Relaxed structures: MgTiAu4

In MgTiAu4, every Au atom was replaced by Pd or Ag. Each began in the structure of MgTiAu4, and the atoms and the lattice relaxed within its symmetry.

MgTiAu4 (Cmmm), relaxed in PBEsol (our DFT code):
{"group": "Cmmm", "cell": {"a": 4.808, "b": 8.619, "c": 4.828}, "sites": [["Au", "4i", 0, 0.3399, 0], ["Au", "4j", 0, 0.1635, 0.5], ["Mg", "2a", 0, 0, 0], ["Ti", "2c", 0, 0.5, 0.5]]}

MgTiAu4 (Cmmm), relaxed in LDA (VASP):
{"group": "Cmmm", "cell": {"a": 4.769, "b": 8.551, "c": 4.789}, "sites": [["Au", "4i", 0, 0.3399, 0], ["Au", "4j", 0, 0.1634, 0.5], ["Mg", "2a", 0, 0, 0], ["Ti", "2c", 0, 0.5, 0.5]]}

MgTiAu4 (Cmmm), relaxed in MS-PBEl (VASP):
{"group": "Cmmm", "cell": {"a": 4.828, "b": 8.616, "c": 4.847}, "sites": [["Au", "4i", 0, 0.3394, 0], ["Au", "4j", 0, 0.164, 0.5], ["Mg", "2a", 0, 0, 0], ["Ti", "2c", 0, 0.5, 0.5]]}

MgTiAu4 (Cmmm), relaxed in r2SCAN+SOC (our DFT code):
{"group": "Cmmm", "cell": {"a": 4.832, "b": 8.644, "c": 4.853}, "sites": [["Au", "4i", 0, 0.3402, 0], ["Au", "4j", 0, 0.1631, 0.5], ["Mg", "2a", 0, 0, 0], ["Ti", "2c", 0, 0.5, 0.5]]}

MgTiAu4 (Cmmm), relaxed in HSE06 (our DFT code):
{"group": "Cmmm", "cell": {"a": 4.822, "b": 8.704, "c": 4.85}, "sites": [["Au", "4i", 0, 0.3406, 0], ["Au", "4j", 0, 0.1628, 0.5], ["Mg", "2a", 0, 0, 0], ["Ti", "2c", 0, 0.5, 0.5]]}

MgTiAu4 (Cmmm), relaxed in HSE12 (our DFT code):
{"group": "Cmmm", "cell": {"a": 4.812, "b": 8.706, "c": 4.843}, "sites": [["Au", "4i", 0, 0.3407, 0], ["Au", "4j", 0, 0.1627, 0.5], ["Mg", "2a", 0, 0, 0], ["Ti", "2c", 0, 0.5, 0.5]]}

MgTiPd4 (Cmmm), unstable to distortion according to a learned potential, relaxed in PBEsol (our DFT code):
{"group": "Cmmm", "cell": {"a": 4.384, "b": 9.323, "c": 4.398}, "sites": [["Mg", "2a", 0, 0, 0], ["Pd", "4i", 0, 0.3442, 0], ["Pd", "4j", 0, 0.157, 0.5], ["Ti", "2c", 0, 0.5, 0.5]]}

MgTiPd4 (Cmmm), unstable to distortion according to a learned potential, relaxed in MS-PBEl (VASP):
{"group": "Cmmm", "cell": {"a": 4.386, "b": 9.484, "c": 4.406}, "sites": [["Mg", "2a", 0, 0, 0], ["Pd", "4i", 0, 0.3444, 0], ["Pd", "4j", 0, 0.1569, 0.5], ["Ti", "2c", 0, 0.5, 0.5]]}

MgTiPd4 (Cmmm), unstable to distortion according to a learned potential, relaxed in r2SCAN+SOC (our DFT code):
{"group": "Cmmm", "cell": {"a": 4.409, "b": 9.4, "c": 4.423}, "sites": [["Mg", "2a", 0, 0, 0], ["Pd", "4i", 0, 0.3449, 0], ["Pd", "4j", 0, 0.1563, 0.5], ["Ti", "2c", 0, 0.5, 0.5]]}

MgTiPd4 (Cmmm), unstable to distortion according to a learned potential, relaxed in HSE06 (our DFT code):
{"group": "Cmmm", "cell": {"a": 4.43, "b": 9.362, "c": 4.433}, "sites": [["Mg", "2a", 0, 0, 0], ["Pd", "4i", 0, 0.3459, 0], ["Pd", "4j", 0, 0.155, 0.5], ["Ti", "2c", 0, 0.5, 0.5]]}

MgTiPd4 (Cmmm), unstable to distortion according to a learned potential, relaxed in HSE12 (our DFT code):
{"group": "Cmmm", "cell": {"a": 4.426, "b": 9.361, "c": 4.43}, "sites": [["Mg", "2a", 0, 0, 0], ["Pd", "4i", 0, 0.3461, 0], ["Pd", "4j", 0, 0.1545, 0.5], ["Ti", "2c", 0, 0.5, 0.5]]}

MgTiPd4 (Cmmm), unstable to distortion according to a learned potential, relaxed in LDA (SIESTA):
{"group": "Cmmm", "cell": {"a": 4.383, "b": 9.076, "c": 4.39}, "sites": [["Mg", "2a", 0, 0, 0], ["Pd", "4i", 0, 0.3432, 0], ["Pd", "4j", 0, 0.158, 0.5], ["Ti", "2c", 0, 0.5, 0.5]]}

MgTiAg4 (Cmmm), relaxed in PBEsol (our DFT code):
{"group": "Cmmm", "cell": {"a": 4.776, "b": 8.743, "c": 4.797}, "sites": [["Ag", "4i", 0, 0.337, 0], ["Ag", "4j", 0, 0.1658, 0.5], ["Mg", "2a", 0, 0, 0], ["Ti", "2c", 0, 0.5, 0.5]]}

MgTiAg4 (Cmmm), relaxed in LDA (VASP):
{"group": "Cmmm", "cell": {"a": 4.725, "b": 8.625, "c": 4.746}, "sites": [["Ag", "4i", 0, 0.3368, 0], ["Ag", "4j", 0, 0.1658, 0.5], ["Mg", "2a", 0, 0, 0], ["Ti", "2c", 0, 0.5, 0.5]]}

MgTiAg4 (Cmmm), relaxed in MS-PBEl (VASP):
{"group": "Cmmm", "cell": {"a": 4.814, "b": 8.823, "c": 4.831}, "sites": [["Ag", "4i", 0, 0.3371, 0], ["Ag", "4j", 0, 0.1657, 0.5], ["Mg", "2a", 0, 0, 0], ["Ti", "2c", 0, 0.5, 0.5]]}

MgTiAg4 (Cmmm), relaxed in r2SCAN+SOC (our DFT code):
{"group": "Cmmm", "cell": {"a": 4.806, "b": 8.844, "c": 4.826}, "sites": [["Ag", "4i", 0, 0.337, 0], ["Ag", "4j", 0, 0.1656, 0.5], ["Mg", "2a", 0, 0, 0], ["Ti", "2c", 0, 0.5, 0.5]]}

MgTiAg4 (Cmmm), relaxed in HSE06 (our DFT code):
{"group": "Cmmm", "cell": {"a": 4.819, "b": 8.883, "c": 4.844}, "sites": [["Ag", "4i", 0, 0.3376, 0], ["Ag", "4j", 0, 0.1654, 0.5], ["Mg", "2a", 0, 0, 0], ["Ti", "2c", 0, 0.5, 0.5]]}

MgTiAg4 (Cmmm), relaxed in HSE12 (our DFT code):
{"group": "Cmmm", "cell": {"a": 4.812, "b": 8.883, "c": 4.838}, "sites": [["Ag", "4i", 0, 0.3375, 0], ["Ag", "4j", 0, 0.1654, 0.5], ["Mg", "2a", 0, 0, 0], ["Ti", "2c", 0, 0.5, 0.5]]}

MgTiPd4 (Cmmm), held on the lattice of MgTiAu4, relaxed in r2SCAN (our DFT code):
{"group": "Cmmm", "cell": {"a": 4.841, "b": 8.676, "c": 4.863}, "sites": [["Mg", "2a", 0, 0, 0], ["Pd", "4i", 0, 0.3413, 0], ["Pd", "4j", 0, 0.1626, 0.5], ["Ti", "2c", 0, 0.5, 0.5]]}

MgTiPd4 (Cmmm), held on the lattice of MgTiAu4, relaxed in PBEsol (our DFT code):
{"group": "Cmmm", "cell": {"a": 4.808, "b": 8.619, "c": 4.828}, "sites": [["Mg", "2a", 0, 0, 0], ["Pd", "4i", 0, 0.3404, 0], ["Pd", "4j", 0, 0.1636, 0.5], ["Ti", "2c", 0, 0.5, 0.5]]}

MgTiPd4 (Cmmm), held on the lattice of MgTiAu4, relaxed in MS-PBEl (VASP):
{"group": "Cmmm", "cell": {"a": 4.828, "b": 8.616, "c": 4.847}, "sites": [["Mg", "2a", 0, 0, 0], ["Pd", "4i", 0, 0.3403, 0], ["Pd", "4j", 0, 0.1636, 0.5], ["Ti", "2c", 0, 0.5, 0.5]]}

MgTiPd4 (Cmmm), held on the lattice of MgTiAu4, relaxed in r2SCAN+SOC (our DFT code):
{"group": "Cmmm", "cell": {"a": 4.832, "b": 8.644, "c": 4.853}, "sites": [["Mg", "2a", 0, 0, 0], ["Pd", "4i", 0, 0.3409, 0], ["Pd", "4j", 0, 0.1628, 0.5], ["Ti", "2c", 0, 0.5, 0.5]]}

MgTiPd4 (Cmmm), held on the lattice of MgTiAu4, relaxed in HSE06 (our DFT code):
{"group": "Cmmm", "cell": {"a": 4.823, "b": 8.704, "c": 4.85}, "sites": [["Mg", "2a", 0, 0, 0], ["Pd", "4i", 0, 0.3425, 0], ["Pd", "4j", 0, 0.1609, 0.5], ["Ti", "2c", 0, 0.5, 0.5]]}

MgTiPd4 (Cmmm), held on the lattice of MgTiAu4, relaxed in HSE12 (our DFT code):
{"group": "Cmmm", "cell": {"a": 4.812, "b": 8.706, "c": 4.843}, "sites": [["Mg", "2a", 0, 0, 0], ["Pd", "4i", 0, 0.3427, 0], ["Pd", "4j", 0, 0.1604, 0.5], ["Ti", "2c", 0, 0.5, 0.5]]}

MgTiPd4 (Cmmm), held on the lattice of MgTiAu4, relaxed in LDA (SIESTA):
{"group": "Cmmm", "cell": {"a": 4.734, "b": 8.688, "c": 4.748}, "sites": [["Mg", "2a", 0, 0, 0], ["Pd", "4i", 0, 0.3412, 0], ["Pd", "4j", 0, 0.1627, 0.5], ["Ti", "2c", 0, 0.5, 0.5]]}
